Relaxed structures from a DFT study of HfCl4 adsorbed on zinc-blende ZnS(110), with one H2S for each top Zn, a third of them split into SH and H

They can include metastable forms and reference structures, such as a clean host or a free molecule. Learned potentials proposed many of the starting structures, and made any amorphous part.

A slab (Cl4H12HfS36Zn30), relaxed in r2SCAN+rVV10 with the first 24 atoms held:
83
Lattice="11.3905 0 0 0 10.7391 0 0 0 31" pbc="T T F"
S 1.895 3.932 5.009
S 5.694 3.935 5.002
S 9.492 3.94 5
S 1.895 9.301 5.009
S 5.688 9.309 5
S 9.487 9.304 5.002
Zn 0.001 4.998 5.58
Zn 3.793 4.993 5.576
Zn 7.592 4.996 5.572
Zn 3.789 10.368 5.58
Zn 7.589 10.366 5.572
Zn 11.387 10.363 5.576
Zn 5.689 2.686 6.943
Zn 9.492 2.686 6.937
Zn 5.689 8.055 6.937
Zn 9.491 8.056 6.943
Zn 1.89 2.691 6.958
Zn 1.901 8.06 6.958
S 3.791 1.343 7.074
S 7.591 1.341 7.067
S 11.386 1.336 7.069
S -0.001 6.712 7.073
S 3.794 6.706 7.069
S 7.59 6.71 7.067
S 1.894 4.002 8.926
S 5.702 4.011 8.905
S 9.49 4.001 8.913
S 1.884 9.384 8.913
S 5.693 9.369 8.908
S 9.488 9.357 8.928
Zn 3.789 5.352 8.983
Zn 7.61 5.365 8.975
Zn 11.384 5.358 8.988
Zn 3.802 10.716 8.974
Zn 7.596 10.72 8.979
Zn 11.36 10.73 8.973
Zn 5.702 2.605 10.739
Zn 1.893 7.981 10.749
S 11.374 1.367 10.829
S 7.595 6.723 10.845
S 3.784 1.332 10.852
S 7.608 1.31 10.881
Zn 1.896 2.731 10.88
Zn 9.464 2.741 10.871
S 3.801 6.701 10.862
S 11.383 6.678 10.895
Zn 5.692 8.094 10.859
Zn 9.508 8.084 10.888
S 5.634 4.135 12.564
S 1.923 9.529 12.582
Zn 11.368 5.198 12.712
Zn 7.684 5.359 12.696
Zn 7.643 10.566 12.697
Zn 11.229 10.726 12.657
Zn 3.991 0.016 12.751
S 1.877 3.917 12.839
S 9.445 3.939 12.837
Zn 3.581 5.46 12.832
S 5.738 9.303 12.802
S 9.528 9.258 12.868
H 5.572 3.316 13.634
H 1.985 8.721 13.663
H 0.758 2.389 14.034
H 8.284 2.31 14.118
H 6.895 7.793 14.058
H 4.237 7.737 14.24
H 10.918 7.657 14.276
H 3.123 2.209 14.486
S 11.266 1.474 14.565
S 7.804 1.188 14.734
S 4.066 1.265 14.695
H 6.513 1.598 14.748
S 7.411 6.692 14.694
S 11.351 6.477 14.789
S 3.653 6.638 14.763
H 1.298 6.804 14.78
H 6.147 6.278 15.002
H 0.82 0.779 15.24
Cl 1.781 9.631 16.299
Cl 5.737 9.877 16.501
Hf 3.657 0.05 17.128
Cl 3.189 2.252 17.75
Cl 3.647 9.889 19.267

A slab (Cl4H12HfS36Zn30), relaxed in r2SCAN+rVV10 with the first 24 atoms held:
83
Lattice="11.3905 0 0 0 10.7391 0 0 0 31" pbc="T T F"
S 1.895 3.932 5.009
S 5.694 3.935 5.002
S 9.492 3.94 5
S 1.895 9.301 5.009
S 5.688 9.309 5
S 9.487 9.304 5.002
Zn 0.001 4.998 5.58
Zn 3.793 4.993 5.576
Zn 7.592 4.996 5.572
Zn 3.789 10.368 5.58
Zn 7.589 10.366 5.572
Zn 11.387 10.363 5.576
Zn 5.689 2.686 6.943
Zn 9.492 2.686 6.937
Zn 5.689 8.055 6.937
Zn 9.491 8.056 6.943
Zn 1.89 2.691 6.958
Zn 1.901 8.06 6.958
S 3.791 1.343 7.074
S 7.591 1.341 7.067
S 11.386 1.336 7.069
S -0.001 6.712 7.073
S 3.794 6.706 7.069
S 7.59 6.71 7.067
S 1.894 4.002 8.926
S 5.702 4.011 8.905
S 9.49 4.001 8.913
S 1.884 9.384 8.913
S 5.693 9.369 8.907
S 9.488 9.358 8.928
Zn 3.788 5.351 8.983
Zn 7.61 5.364 8.975
Zn 11.384 5.358 8.988
Zn 3.801 10.717 8.974
Zn 7.596 10.721 8.98
Zn 11.36 10.73 8.974
Zn 5.702 2.606 10.739
Zn 1.893 7.981 10.749
S 11.374 1.366 10.829
S 7.594 6.724 10.843
S 3.784 1.332 10.852
S 7.608 1.31 10.882
Zn 1.896 2.732 10.881
Zn 9.464 2.74 10.871
S 3.8 6.7 10.862
S 11.383 6.677 10.895
Zn 5.691 8.094 10.858
Zn 9.508 8.084 10.887
S 5.634 4.136 12.565
S 1.921 9.528 12.582
Zn 3.989 0.015 12.75
Zn 11.368 5.198 12.714
Zn 7.686 5.359 12.694
Zn 7.642 10.566 12.697
Zn 11.228 10.726 12.657
S 1.876 3.916 12.84
S 9.445 3.938 12.838
Zn 3.58 5.46 12.833
S 5.737 9.303 12.8
S 9.526 9.257 12.867
H 5.573 3.317 13.635
H 1.986 8.72 13.662
H 0.756 2.389 14.035
H 8.278 2.31 14.12
H 6.892 7.795 14.054
H 4.237 7.739 14.236
H 10.92 7.66 14.273
H 3.12 2.203 14.491
S 11.265 1.474 14.566
S 7.801 1.187 14.736
S 4.066 1.261 14.696
S 7.418 6.698 14.69
H 6.509 1.594 14.75
S 11.353 6.481 14.788
S 3.649 6.642 14.761
H 1.3 6.807 14.777
H 6.158 6.278 15.006
H 0.821 0.779 15.24
Cl 1.783 9.637 16.301
Cl 5.742 9.864 16.494
Hf 3.668 0.042 17.129
Cl 3.219 2.245 17.762
Cl 3.658 9.87 19.263

A slab (Cl4H12HfS36Zn30), relaxed in r2SCAN+rVV10 with the first 24 atoms held:
83
Lattice="11.3905 0 0 0 10.7391 0 0 0 31" pbc="T T F"
S 1.895 3.932 5.009
S 5.694 3.935 5.002
S 9.492 3.94 5
S 1.895 9.301 5.009
S 5.688 9.309 5
S 9.487 9.304 5.002
Zn 0.001 4.998 5.58
Zn 3.793 4.993 5.576
Zn 7.592 4.996 5.572
Zn 3.789 10.368 5.58
Zn 7.589 10.366 5.572
Zn 11.387 10.363 5.576
Zn 5.689 2.686 6.943
Zn 9.492 2.686 6.937
Zn 5.689 8.055 6.937
Zn 9.491 8.056 6.943
Zn 1.89 2.691 6.958
Zn 1.901 8.06 6.958
S 3.791 1.343 7.074
S 7.591 1.341 7.067
S 11.386 1.336 7.069
S -0.001 6.712 7.073
S 3.794 6.706 7.069
S 7.59 6.71 7.067
S 1.895 4.001 8.921
S 5.706 4.011 8.907
S 9.491 3.988 8.923
S 1.887 9.385 8.912
S 5.691 9.367 8.916
S 9.488 9.371 8.916
Zn 3.791 5.345 8.973
Zn 7.617 5.36 8.969
Zn 11.381 5.351 8.984
Zn 3.804 10.725 8.986
Zn 7.59 10.724 8.98
Zn 11.367 10.735 8.981
Zn 5.695 2.615 10.749
Zn 1.888 7.971 10.739
S 11.385 1.355 10.848
S 7.607 6.735 10.826
S 3.788 1.333 10.868
S 7.595 1.309 10.884
Zn 1.895 2.731 10.879
Zn 9.472 2.715 10.883
S 3.805 6.698 10.851
S 11.371 6.679 10.884
Zn 5.693 8.096 10.87
Zn 9.517 8.11 10.873
S 5.661 4.161 12.584
S 1.956 9.5 12.567
Zn 11.3 0 12.707
Zn 11.348 5.188 12.694
Zn 3.588 5.375 12.749
Zn 7.746 5.356 12.655
Zn 7.621 10.566 12.694
Zn 4.01 0.074 12.822
S 1.852 3.922 12.828
S 5.722 9.285 12.831
S 9.542 9.312 12.838
S 9.45 3.891 12.861
H 2.021 8.678 13.634
H 5.58 3.363 13.669
H 6.845 7.763 14.038
H 0.6 2.459 14.071
H 10.706 7.678 14.112
H 8.105 2.297 14.234
H 4.479 7.594 14.436
S 7.727 6.847 14.563
S 0.205 1.313 14.707
S 3.893 1.343 14.702
H 6.314 1.484 14.716
S 11.183 6.558 14.732
S 3.536 6.656 14.678
H 1.085 6.963 14.743
S 7.639 1.133 14.76
H 1.53 1.013 14.914
H 6.785 6.156 15.245
H 4.283 0.354 15.528
Cl 5.808 4.282 16.309
Cl 1.872 4.617 16.592
Hf 3.978 5.517 17.126
Cl 4.531 7.733 17.652
Cl 4.024 4.718 19.307

A slab (Cl4H12HfS36Zn30), relaxed in r2SCAN+rVV10 with the first 24 atoms held:
83
Lattice="11.3905 0 0 0 10.7391 0 0 0 31" pbc="T T F"
S 1.895 3.932 5.009
S 5.694 3.935 5.002
S 9.492 3.94 5
S 1.895 9.301 5.009
S 5.688 9.309 5
S 9.487 9.304 5.002
Zn 0.001 4.998 5.58
Zn 3.793 4.993 5.576
Zn 7.592 4.996 5.572
Zn 3.789 10.368 5.58
Zn 7.589 10.366 5.572
Zn 11.387 10.363 5.576
Zn 5.689 2.686 6.943
Zn 9.492 2.686 6.937
Zn 5.689 8.055 6.937
Zn 9.491 8.056 6.943
Zn 1.89 2.691 6.958
Zn 1.901 8.06 6.958
S 3.791 1.343 7.074
S 7.591 1.341 7.067
S 11.386 1.336 7.069
S -0.001 6.712 7.073
S 3.794 6.706 7.069
S 7.59 6.71 7.067
S 1.887 4.005 8.924
S 5.699 4.017 8.889
S 9.493 3.995 8.921
S 1.885 9.375 8.923
S 5.692 9.372 8.891
S 9.498 9.379 8.918
Zn 11.387 0.011 8.998
Zn 3.786 5.348 8.978
Zn 7.608 5.36 8.981
Zn 11.38 5.355 8.995
Zn 3.801 10.72 8.979
Zn 7.583 10.722 8.972
Zn 5.68 2.642 10.744
Zn 1.895 7.929 10.728
Zn 9.487 7.969 10.747
S 3.776 1.35 10.833
S 7.605 1.36 10.836
Zn 5.686 8.09 10.832
S 11.388 1.365 10.881
Zn 1.91 2.771 10.906
Zn 9.481 2.776 10.915
S 11.375 6.648 10.939
S 3.81 6.681 10.86
S 7.579 6.7 10.861
S 5.701 4.139 12.555
S 1.952 9.451 12.571
S 9.505 9.514 12.625
Zn 7.439 0.014 12.687
S 5.682 9.355 12.734
Zn 0.076 0.12 12.802
Zn 3.96 0.104 12.781
Zn 11.389 5.104 12.76
Zn 3.663 5.367 12.822
Zn 7.733 5.407 12.842
S 1.92 3.895 12.881
S 9.45 3.903 12.891
H 5.632 3.415 13.692
H 2.069 8.673 13.669
H 9.283 8.685 13.683
H 6.981 7.844 13.932
H 4.401 7.786 13.992
H 8.087 2.311 14.384
H 11.142 7.595 14.481
S 7.713 6.903 14.578
S 3.739 1.319 14.694
S 3.846 6.743 14.653
S 7.676 1.09 14.82
S 0.348 1.296 14.796
H 1.839 1.297 14.767
S 0.064 6.357 14.904
H 1.405 6.614 14.897
H 6.38 1.455 15
H 3.986 0.263 15.5
H 0.304 0.227 15.616
Cl 6.026 4.225 16.022
Cl 5.728 8.975 16.385
Hf 5.866 6.569 16.638
Cl 4.082 6.309 18.122
Cl 7.669 6.553 18.111

A slab (Cl4H12HfS36Zn30), relaxed in r2SCAN+rVV10 with the first 24 atoms held:
83
Lattice="11.3905 0 0 0 10.7391 0 0 0 31" pbc="T T F"
S 1.895 3.932 5.009
S 5.694 3.935 5.002
S 9.492 3.94 5
S 1.895 9.301 5.009
S 5.688 9.309 5
S 9.487 9.304 5.002
Zn 0.001 4.998 5.58
Zn 3.793 4.993 5.576
Zn 7.592 4.996 5.572
Zn 3.789 10.368 5.58
Zn 7.589 10.366 5.572
Zn 11.387 10.363 5.576
Zn 5.689 2.686 6.943
Zn 9.492 2.686 6.937
Zn 5.689 8.055 6.937
Zn 9.491 8.056 6.943
Zn 1.89 2.691 6.958
Zn 1.901 8.06 6.958
S 3.791 1.343 7.074
S 7.591 1.341 7.067
S 11.386 1.336 7.069
S -0.001 6.712 7.073
S 3.794 6.706 7.069
S 7.59 6.71 7.067
S 1.884 3.995 8.934
S 5.702 4.021 8.889
S 9.494 3.989 8.921
S 1.893 9.383 8.919
S 5.691 9.37 8.904
S 9.494 9.365 8.924
Zn 3.777 5.342 8.975
Zn 7.62 5.359 8.966
Zn 11.377 5.362 8.993
Zn 3.804 10.726 8.984
Zn 7.598 10.719 8.973
Zn 11.37 10.735 8.982
Zn 5.716 2.635 10.728
S 7.604 6.734 10.819
Zn 1.898 7.978 10.756
Zn 5.677 8.069 10.833
S 7.603 1.317 10.864
S 11.387 1.345 10.858
S 3.8 1.35 10.864
Zn 1.894 2.731 10.899
Zn 9.482 2.723 10.887
S 3.796 6.672 10.867
S 11.376 6.692 10.897
Zn 9.504 8.111 10.894
S 5.674 4.151 12.573
S 1.917 9.512 12.595
Zn 7.556 10.548 12.64
Zn 11.36 5.185 12.692
Zn 7.731 5.355 12.652
Zn 11.225 10.719 12.707
Zn 3.997 0.031 12.752
S 9.461 3.92 12.845
Zn 3.561 5.444 12.841
S 5.686 9.258 12.784
S 1.869 3.908 12.862
S 9.471 9.302 12.874
H 5.854 3.23 13.544
H 2.045 8.676 13.652
H 6.873 7.812 14.006
H 0.84 2.229 14.194
H 10.804 7.661 14.228
H 10.286 2.119 14.305
H 3.567 2.405 14.342
H 4.355 7.636 14.363
Cl 7.318 1.345 14.511
S 7.629 6.82 14.585
S 11.328 1.332 14.695
H 1.208 6.88 14.742
S 3.747 1.141 14.777
S 11.281 6.506 14.763
S 3.559 6.626 14.775
H 6.549 6.251 15.162
H 4.711 4.401 15.907
S 5.884 3.874 16.334
Cl 5.697 9.458 16.436
Hf 5.758 1.041 16.531
H 5.591 4.087 17.628
Cl 7.634 1.522 17.864
Cl 4.162 1.44 18.203

A slab (Cl4H12HfS36Zn30), relaxed in r2SCAN+rVV10 with the first 24 atoms held:
83
Lattice="11.3905 0 0 0 10.7391 0 0 0 31" pbc="T T F"
S 1.895 3.932 5.009
S 5.694 3.935 5.002
S 9.492 3.94 5
S 1.895 9.301 5.009
S 5.688 9.309 5
S 9.487 9.304 5.002
Zn 0.001 4.998 5.58
Zn 3.793 4.993 5.576
Zn 7.592 4.996 5.572
Zn 3.789 10.368 5.58
Zn 7.589 10.366 5.572
Zn 11.387 10.363 5.576
Zn 5.689 2.686 6.943
Zn 9.492 2.686 6.937
Zn 5.689 8.055 6.937
Zn 9.491 8.056 6.943
Zn 1.89 2.691 6.958
Zn 1.901 8.06 6.958
S 3.791 1.343 7.074
S 7.591 1.341 7.067
S 11.386 1.336 7.069
S -0.001 6.712 7.073
S 3.794 6.706 7.069
S 7.59 6.71 7.067
S 1.894 4.002 8.926
S 5.702 4.01 8.905
S 9.49 4 8.913
S 1.883 9.384 8.913
S 5.693 9.369 8.907
S 9.487 9.357 8.928
Zn 3.788 5.351 8.983
Zn 7.61 5.364 8.975
Zn 11.383 5.357 8.988
Zn 3.801 10.717 8.974
Zn 7.596 10.721 8.98
Zn 11.36 10.73 8.974
Zn 5.701 2.605 10.74
Zn 1.892 7.98 10.748
S 11.373 1.366 10.829
S 7.594 6.723 10.844
S 3.783 1.332 10.853
S 7.607 1.31 10.882
Zn 1.895 2.731 10.881
Zn 9.463 2.74 10.872
S 3.8 6.7 10.862
S 11.382 6.677 10.896
Zn 5.69 8.093 10.857
Zn 9.508 8.084 10.887
S 5.633 4.135 12.565
S 1.92 9.528 12.581
Zn 11.367 5.198 12.714
Zn 7.685 5.359 12.695
Zn 7.641 10.565 12.697
Zn 11.227 10.725 12.657
Zn 3.987 0.015 12.751
S 1.875 3.916 12.841
S 9.444 3.938 12.838
Zn 3.579 5.459 12.833
S 5.736 9.303 12.8
S 9.526 9.257 12.868
H 5.572 3.316 13.635
H 1.985 8.719 13.661
H 0.754 2.389 14.037
H 8.275 2.309 14.122
H 6.893 7.795 14.053
H 4.237 7.738 14.235
H 10.918 7.659 14.273
H 3.118 2.198 14.497
S 11.262 1.474 14.566
S 7.798 1.186 14.737
S 4.064 1.255 14.7
S 7.416 6.698 14.689
H 6.505 1.591 14.751
S 11.352 6.481 14.788
S 3.649 6.641 14.76
H 1.299 6.807 14.777
H 6.156 6.279 15.005
H 0.816 0.778 15.241
Cl 1.776 9.632 16.295
Cl 5.742 9.853 16.491
Hf 3.667 0.025 17.128
Cl 3.228 2.225 17.776
Cl 3.651 9.836 19.255

A slab (Cl4H12HfS36Zn30), relaxed in r2SCAN+rVV10 with the first 24 atoms held:
83
Lattice="11.3905 0 0 0 10.7391 0 0 0 31" pbc="T T F"
S 1.895 3.932 5.009
S 5.694 3.935 5.002
S 9.492 3.94 5
S 1.895 9.301 5.009
S 5.688 9.309 5
S 9.487 9.304 5.002
Zn 0.001 4.998 5.58
Zn 3.793 4.993 5.576
Zn 7.592 4.996 5.572
Zn 3.789 10.368 5.58
Zn 7.589 10.366 5.572
Zn 11.387 10.363 5.576
Zn 5.689 2.686 6.943
Zn 9.492 2.686 6.937
Zn 5.689 8.055 6.937
Zn 9.491 8.056 6.943
Zn 1.89 2.691 6.958
Zn 1.901 8.06 6.958
S 3.791 1.343 7.074
S 7.591 1.341 7.067
S 11.386 1.336 7.069
S -0.001 6.712 7.073
S 3.794 6.706 7.069
S 7.59 6.71 7.067
S 1.894 4.021 8.91
S 5.703 4.006 8.916
S 9.484 4.006 8.908
S 5.693 9.347 8.93
S 1.895 9.375 8.921
S 9.478 9.352 8.931
Zn 3.81 5.356 8.984
Zn 7.592 5.372 8.98
Zn 11.374 5.362 8.988
Zn 3.818 10.713 8.963
Zn 7.582 10.719 8.973
Zn 11.361 10.706 8.959
Zn 1.904 7.955 10.745
S 11.376 1.35 10.81
S 3.803 1.366 10.805
Zn 1.889 2.716 10.828
Zn 9.453 2.705 10.838
S 7.577 1.318 10.852
Zn 5.71 2.733 10.866
S 3.811 6.683 10.888
S 7.593 6.706 10.87
S 11.375 6.689 10.9
Zn 5.7 8.082 10.9
Zn 9.483 8.084 10.897
Zn 3.992 0.021 12.644
Zn 7.593 5.208 12.645
S 1.912 9.548 12.585
Zn 11.21 10.732 12.638
Zn 3.757 5.23 12.732
Zn 11.342 5.177 12.683
Zn 7.609 10.617 12.682
S 1.863 3.907 12.783
S 9.464 3.882 12.806
S 5.674 3.951 12.828
S 5.714 9.318 12.862
S 9.492 9.3 12.868
H 2.001 8.723 13.649
H 2.821 2.271 14.017
H 6.7 2.243 14.113
H 0.691 2.439 14.073
H 8.599 2.202 14.151
H 4.707 2.335 14.233
H 10.7 7.615 14.166
H 6.857 7.603 14.287
H 4.407 7.695 14.281
S 3.746 1.427 14.592
S 7.618 1.369 14.623
S 11.282 1.455 14.611
S 3.499 6.73 14.566
S 7.808 6.682 14.584
H 1.107 6.916 14.702
S 11.211 6.496 14.754
H 0.899 0.869 15.287
H 7.021 5.979 15.427
Cl 2.216 4.441 16.291
Cl 5.787 4.243 16.796
Hf 4.073 5.819 16.942
Cl 5.365 7.821 17.009
Cl 3.291 6.065 19.115

A slab (Cl4H12HfS36Zn30), relaxed in r2SCAN+rVV10 with the first 24 atoms held:
83
Lattice="11.3905 0 0 0 10.7391 0 0 0 31" pbc="T T F"
S 1.895 3.932 5.009
S 5.694 3.935 5.002
S 9.492 3.94 5
S 1.895 9.301 5.009
S 5.688 9.309 5
S 9.487 9.304 5.002
Zn 0.001 4.998 5.58
Zn 3.793 4.993 5.576
Zn 7.592 4.996 5.572
Zn 3.789 10.368 5.58
Zn 7.589 10.366 5.572
Zn 11.387 10.363 5.576
Zn 5.689 2.686 6.943
Zn 9.492 2.686 6.937
Zn 5.689 8.055 6.937
Zn 9.491 8.056 6.943
Zn 1.89 2.691 6.958
Zn 1.901 8.06 6.958
S 3.791 1.343 7.074
S 7.591 1.341 7.067
S 11.386 1.336 7.069
S -0.001 6.712 7.073
S 3.794 6.706 7.069
S 7.59 6.71 7.067
S 1.894 4.002 8.92
S 5.704 4.012 8.903
S 9.491 3.986 8.928
S 1.889 9.384 8.916
S 5.695 9.366 8.916
S 9.488 9.369 8.915
Zn 3.79 5.347 8.975
Zn 7.617 5.359 8.969
Zn 11.379 5.351 8.981
Zn 3.807 10.72 8.983
Zn 7.595 10.726 8.983
Zn 11.365 10.734 8.981
Zn 5.699 2.609 10.738
Zn 1.892 7.975 10.748
S 7.604 6.732 10.825
S 3.792 1.328 10.864
S 7.598 1.31 10.888
S 11.382 1.349 10.854
Zn 1.897 2.712 10.862
Zn 9.472 2.716 10.893
S 3.807 6.697 10.86
S 11.369 6.691 10.871
Zn 5.696 8.099 10.874
Zn 9.506 8.121 10.884
S 5.687 4.151 12.576
S 1.949 9.502 12.578
Zn 11.344 5.198 12.658
Zn 3.619 5.359 12.743
Zn 7.765 5.376 12.669
Zn 7.623 10.556 12.694
Zn 11.267 10.706 12.699
Zn 4.009 0.088 12.834
S 1.855 3.929 12.8
S 5.711 9.284 12.832
S 9.463 3.9 12.877
S 9.52 9.286 12.855
H 5.619 3.333 13.648
H 2.002 8.703 13.661
H 0.702 2.412 14.041
H 6.885 7.812 14.014
H 8.056 2.277 14.279
H 3.353 2.36 14.256
H 4.47 7.544 14.524
S 7.713 6.863 14.575
S 0.16 1.328 14.686
S 3.582 6.55 14.737
S 11.259 6.628 14.674
H 1.214 6.832 14.718
S 7.629 1.092 14.78
S 3.944 1.259 14.768
H 6.292 1.417 14.778
H 1.411 0.898 15.018
H 6.702 6.218 15.194
H 11.383 5.585 15.52
Cl 5.958 4.156 16.297
Cl 2.041 4.336 16.572
Hf 4.114 5.332 17.136
Cl 4.712 7.525 17.692
Cl 4.127 4.508 19.306

A slab (Cl4H12HfS36Zn30), relaxed in r2SCAN+rVV10 with the first 24 atoms held:
83
Lattice="11.3905 0 0 0 10.7391 0 0 0 31" pbc="T T F"
S 1.895 3.932 5.009
S 5.694 3.935 5.002
S 9.492 3.94 5
S 1.895 9.301 5.009
S 5.688 9.309 5
S 9.487 9.304 5.002
Zn 0.001 4.998 5.58
Zn 3.793 4.993 5.576
Zn 7.592 4.996 5.572
Zn 3.789 10.368 5.58
Zn 7.589 10.366 5.572
Zn 11.387 10.363 5.576
Zn 5.689 2.686 6.943
Zn 9.492 2.686 6.937
Zn 5.689 8.055 6.937
Zn 9.491 8.056 6.943
Zn 1.89 2.691 6.958
Zn 1.901 8.06 6.958
S 3.791 1.343 7.074
S 7.591 1.341 7.067
S 11.386 1.336 7.069
S -0.001 6.712 7.073
S 3.794 6.706 7.069
S 7.59 6.71 7.067
S 1.884 3.996 8.932
S 5.701 4.021 8.885
S 9.494 3.993 8.923
S 1.887 9.383 8.919
S 5.691 9.371 8.902
S 9.493 9.36 8.929
Zn 3.776 5.344 8.976
Zn 7.619 5.362 8.97
Zn 11.379 5.363 8.993
Zn 3.8 10.721 8.981
Zn 7.6 10.717 8.971
Zn 11.365 10.736 8.983
Zn 5.707 2.619 10.71
S 7.599 6.731 10.829
Zn 1.898 7.983 10.76
Zn 5.674 8.07 10.831
S 3.79 1.344 10.861
S 7.607 1.319 10.861
S 11.38 1.352 10.856
Zn 1.891 2.733 10.897
Zn 9.479 2.735 10.894
S 3.793 6.675 10.865
S 11.379 6.69 10.9
Zn 9.504 8.101 10.899
S 5.65 4.126 12.544
S 1.925 9.527 12.597
Zn 7.578 10.535 12.616
Zn 11.362 5.182 12.694
Zn 7.692 5.348 12.663
Zn 11.229 10.718 12.7
Zn 4.011 0.057 12.768
Zn 3.565 5.434 12.84
S 5.694 9.276 12.771
S 1.867 3.903 12.863
S 9.447 3.935 12.855
S 9.483 9.291 12.881
H 5.784 3.23 13.54
H 2.023 8.697 13.66
H 6.968 7.842 14.01
H 0.872 2.218 14.188
H 4.244 7.732 14.212
H 10.868 7.664 14.24
H 10.317 2.143 14.273
H 3.649 2.409 14.44
Cl 7.376 1.297 14.549
S 7.412 6.714 14.646
S 11.339 1.338 14.684
S 3.627 6.656 14.747
H 1.261 6.839 14.747
S 3.812 1.126 14.819
S 11.321 6.498 14.769
H 6.125 6.35 14.915
S 6.078 3.729 16.323
Cl 5.549 9.359 16.419
H 7.415 3.739 16.475
Hf 5.856 0.916 16.569
H 5.845 4.062 17.605
Cl 7.779 1.034 17.912
Cl 4.311 1.52 18.229

A slab (Cl4H12HfS36Zn30), relaxed in r2SCAN+rVV10 with the first 24 atoms held:
83
Lattice="11.3905 0 0 0 10.7391 0 0 0 31" pbc="T T F"
S 1.895 3.932 5.009
S 5.694 3.935 5.002
S 9.492 3.94 5
S 1.895 9.301 5.009
S 5.688 9.309 5
S 9.487 9.304 5.002
Zn 0.001 4.998 5.58
Zn 3.793 4.993 5.576
Zn 7.592 4.996 5.572
Zn 3.789 10.368 5.58
Zn 7.589 10.366 5.572
Zn 11.387 10.363 5.576
Zn 5.689 2.686 6.943
Zn 9.492 2.686 6.937
Zn 5.689 8.055 6.937
Zn 9.491 8.056 6.943
Zn 1.89 2.691 6.958
Zn 1.901 8.06 6.958
S 3.791 1.343 7.074
S 7.591 1.341 7.067
S 11.386 1.336 7.069
S -0.001 6.712 7.073
S 3.794 6.706 7.069
S 7.59 6.71 7.067
S 1.886 3.995 8.933
S 5.702 4.009 8.902
S 9.49 3.99 8.919
S 1.889 9.39 8.909
S 5.692 9.371 8.903
S 9.491 9.363 8.929
Zn 3.784 5.34 8.976
Zn 7.615 5.36 8.973
Zn 11.375 5.356 8.988
Zn 3.805 10.725 8.98
Zn 7.598 10.721 8.974
Zn 11.364 10.735 8.977
Zn 1.894 7.972 10.729
S 11.382 1.356 10.848
Zn 5.714 2.626 10.756
S 7.604 6.727 10.835
Zn 5.681 8.063 10.829
S 3.79 1.347 10.865
S 7.607 1.314 10.868
Zn 1.892 2.741 10.902
Zn 9.473 2.742 10.897
S 3.791 6.682 10.856
S 11.377 6.686 10.889
Zn 9.504 8.095 10.893
S 5.645 4.166 12.556
S 1.896 9.497 12.579
Zn 7.583 10.54 12.636
Zn 11.35 5.184 12.688
Zn 7.719 5.329 12.667
Zn 3.973 10.712 12.7
Zn 11.203 10.722 12.672
S 5.703 9.269 12.775
S 1.876 3.92 12.865
S 9.466 3.912 12.86
Zn 3.58 5.47 12.858
S 9.483 9.279 12.885
H 2.049 8.633 13.615
H 5.761 3.402 13.662
H 0.65 2.419 14.065
H 6.859 7.749 14.078
H 10.82 7.652 14.208
H 4.26 7.774 14.217
H 3.419 2.335 14.404
Cl 7.484 1.331 14.523
S 11.326 1.397 14.649
S 3.557 6.742 14.731
S 7.486 6.686 14.667
H 1.238 6.879 14.71
S 3.692 1.067 14.79
S 11.303 6.507 14.758
H 1.07 0.84 15.132
H 6.309 6.164 15.087
Cl 5.723 3.655 16.163
Hf 5.716 1.257 16.344
Cl 5.827 9.624 16.319
H 8.729 0.389 17.116
S 8.083 1.352 17.797
Cl 4.717 1.348 18.472
H 7.7 0.51 18.773

A slab (H12S36Zn30), relaxed in r2SCAN+rVV10 with the first 24 atoms held:
78
Lattice="11.3905 0 0 0 10.7391 0 0 0 27" pbc="T T F"
S 1.895 3.932 5.009
S 5.694 3.935 5.002
S 9.492 3.94 5
S 1.895 9.301 5.009
S 5.688 9.309 5
S 9.487 9.304 5.002
Zn 0.001 4.998 5.58
Zn 3.793 4.993 5.576
Zn 7.592 4.996 5.572
Zn 3.789 10.368 5.58
Zn 7.589 10.366 5.572
Zn 11.387 10.363 5.576
Zn 5.689 2.686 6.943
Zn 9.492 2.686 6.937
Zn 5.689 8.055 6.937
Zn 9.491 8.056 6.943
Zn 1.89 2.691 6.958
Zn 1.901 8.06 6.958
S 3.791 1.343 7.074
S 7.591 1.341 7.067
S 11.386 1.336 7.069
S -0.001 6.712 7.073
S 3.794 6.706 7.069
S 7.59 6.71 7.067
S 1.893 4.002 8.923
S 5.707 4.012 8.901
S 9.491 3.993 8.923
S 1.881 9.386 8.908
S 5.692 9.367 8.912
S 9.486 9.363 8.926
Zn 3.791 5.346 8.976
Zn 7.615 5.366 8.976
Zn 11.382 5.354 8.984
Zn 3.801 10.717 8.977
Zn 7.592 10.722 8.979
Zn 11.36 10.736 8.981
Zn 5.689 2.61 10.735
Zn 1.898 7.978 10.739
S 7.597 6.726 10.847
S 3.783 1.328 10.853
S 7.6 1.313 10.88
S 11.38 1.357 10.852
Zn 1.899 2.727 10.875
Zn 9.467 2.727 10.884
S 3.805 6.698 10.851
S 11.377 6.684 10.884
Zn 5.688 8.097 10.867
Zn 9.509 8.096 10.887
S 5.614 4.137 12.567
S 1.972 9.506 12.571
Zn 11.331 5.196 12.685
Zn 7.682 5.332 12.675
Zn 7.646 10.566 12.683
Zn 11.295 10.7 12.679
Zn 4.027 0.099 12.821
S 1.85 3.941 12.818
Zn 3.56 5.469 12.82
S 5.737 9.31 12.812
S 9.432 3.91 12.863
S 9.543 9.278 12.866
H 5.545 3.294 13.621
H 2.044 8.662 13.625
H 0.723 2.416 14.011
H 6.865 7.788 14.007
H 8.135 2.298 14.199
H 3.345 2.38 14.2
H 10.841 7.667 14.204
H 4.243 7.752 14.197
S 0.183 1.33 14.667
S 3.979 1.315 14.737
H 6.348 1.481 14.715
S 3.609 6.687 14.736
S 7.406 6.703 14.663
H 1.239 6.851 14.715
S 7.679 1.141 14.751
S 11.3 6.509 14.754
H 1.435 0.895 14.981
H 6.155 6.268 14.979
